Relaxed surfaces of Sr2Al6O11 (Pnnm)

Miller indices refer to the conventional cell with roughly a = 4.9 Å, b = 21.9 Å, c = 8.4 Å. A slab's termination, or an adsorbate's site, needn't be the most stable one. Unless it was free, the lattice is the bulk crystal's, which may come from another functional.

A (010) slab (24 Al, 44 O and 8 Sr atoms), relaxed in r2SCAN:
76
Lattice="4.8827 0 0 0 8.404 0 0 0 35.8301" pbc="T T F"
O 2.375 1.986 7.802
O 2.375 6.418 7.802
O 0.245 0 7.983
Al 0.762 1.636 8.005
Al 0.762 6.768 8.005
Sr 2.71 4.202 8.893
O 4.833 2.695 9.06
O 4.833 5.709 9.06
Sr 3.085 0 9.395
Al 0.021 2.713 10.817
Al 0.021 5.691 10.817
O 4.008 4.202 11.203
O 1.59 0 11.434
O 4.011 1.334 11.377
O 1.682 2.828 11.375
O 1.682 5.576 11.375
O 4.011 7.07 11.377
Al 4.87 0 12.437
Al 2.423 1.404 12.427
Al 2.422 4.202 12.421
Al 2.423 7 12.427
O 3.255 0 13.408
O 0.85 1.327 13.491
O 3.161 2.832 13.494
O 3.161 5.572 13.494
O 0.85 7.077 13.491
O 0.828 4.202 13.655
Al 4.825 2.697 14.064
Al 4.825 5.707 14.064
Sr 1.851 0 15.473
O 4.882 2.678 15.803
Sr 2.235 4.202 15.817
O 4.882 5.726 15.803
O 4.56 0 16.887
Al 4.284 1.726 17.126
Al 4.284 6.678 17.126
O 2.545 1.995 17.162
O 2.545 6.409 17.162
O 0.104 2.207 18.668
Al 1.843 2.476 18.705
Al 1.843 5.928 18.705
O 0.104 6.197 18.668
O 2.118 4.202 18.943
Sr 4.677 0 20.014
O 2.441 1.524 20.027
O 2.441 6.88 20.027
Sr 4.293 4.202 20.357
Al 2.384 1.505 21.766
Al 2.384 6.899 21.766
O 3.269 0 22.175
O 0.72 1.37 22.336
O 3.292 2.875 22.339
O 3.292 5.529 22.339
O 0.72 7.034 22.336
O 0.814 4.202 22.422
Al 4.864 0 23.409
Al 4.864 2.798 23.403
Al 2.428 4.202 23.393
Al 4.864 5.606 23.403
O 4.032 4.202 24.396
O 4.124 1.374 24.455
O 1.569 2.868 24.453
O 1.569 5.536 24.453
O 4.124 7.03 24.455
O 1.567 0 24.627
Al 2.463 1.489 25.013
Al 2.463 6.915 25.013
Sr 0.644 4.202 26.435
O 2.392 1.507 26.77
O 2.392 6.897 26.77
Sr 0.268 0 26.937
Al 3.203 2.566 27.825
O 2.687 4.202 27.847
Al 3.203 5.838 27.825
O 4.816 2.216 28.028
O 4.816 6.188 28.028
